Monoclinic RhPtCu2Te8 from first principles

RhPtCu2Te8 was modelled from PtCuTe4 (P2/m; itself a constructed crystal) by replacing 50% of the Pt by Rh in an ordered pattern.

Method
The geometry is from r2SCAN (our DFT code, 500 eV cutoff) under symmetry constraints. Values from the hybrid HSE06 (our DFT code) and PBEsol (our DFT code) follow a separate relaxation.

Computing times, on virtual CPUs of a shared Intel Xeon server
Method | k-points | One run
r2SCAN (our DFT code) | 5×5×5 | 2.9 min on 2 CPUs
PBEsol (our DFT code) | 5×5×5 | 3.4 min on 1 CPU
r2SCAN+D3(BJ)-ATM (our DFT code) | 5×5×5 | 3.4 min on 1 CPU
HSE06 (our DFT code) | 5×5×5 | 3.6 min on 16 CPUs
PBEsol+DMFT (w2dynamics) | 6×6×6 | not given
One run is the wall time to compute the 12-atom cell from scratch, at fixed geometry with those k-points, plus any analysis of its bands, orbitals and charges, which differs between methods. DMFT's k-points and times are for primitive cells, which can have fewer atoms, and one run covers its bands and all the iterations of its loop.

HSE06 tends to make a metal's bands too wide and its moments too large, so a GGA is often nearer to measurement. The density of states is a broadened average over interpolated bands, and can be 20% or more from the value at the Fermi level itself.

Structure
The crystal is monoclinic (C2/m). Its primitive cell in fractional coordinates:
a, b, c = 6.673, 6.673, 8.232 Å; α, β, γ = 105.31°, 108.1°, 106.91°
Cu 0 0 0
Cu 0.5 0.5 0
Te 0.1677 0.4512 0.6285
Te 0.6773 0.9608 0.6285
Te 0.8323 0.5488 0.3715
Te 0.3227 0.0392 0.3715
Te 0.7222 0.9408 0.1631
Te 0.2175 0.4424 0.1599
Te 0.7825 0.5576 0.8401
Te 0.2778 0.0592 0.8369
Rh 0 0 0.5
Pt 0.5 0.5 0.5

Properties
Property | r2SCAN | HSE06 | PBEsol
Formation energy (eV/atom) | −0.236 | −0.293 | −0.226
Volume per atom (Å³) | 25.58 | 25.34 | 23.74
Bulk modulus (GPa) | n/a | n/a | 51
Density of states within 0.4 eV of E_F (states/eV per atom) | 0.39 | 0.31 | 0.47
Shear modulus (GPa) | n/a | n/a | 28
Debye temperature from elasticity (K) | n/a | n/a | 209

It has no band gap in r2SCAN. It has none in HSE06 either. VdW-DF2 in the program VASP disagrees on the volume per atom, giving 29.52 Å³. The machine-learned potential PET-OMat-S disagrees on the bulk modulus, giving 30 GPa. Dynamical mean-field theory (PBEsol+DMFT in w2dynamics; U = 4.5 eV and J = 0.67 eV on Rh d; a static U of 2 eV on Te p) describes the paramagnet at 600 K. Such results depend on U and J, and some true Mott insulators stay metals. The paramagnet is a Fermi liquid. It has a mass enhancement of 1.0 and no large unscreened d moment.

Stability
At 0 K, r2SCAN finds no imaginary vibration at the zone centre.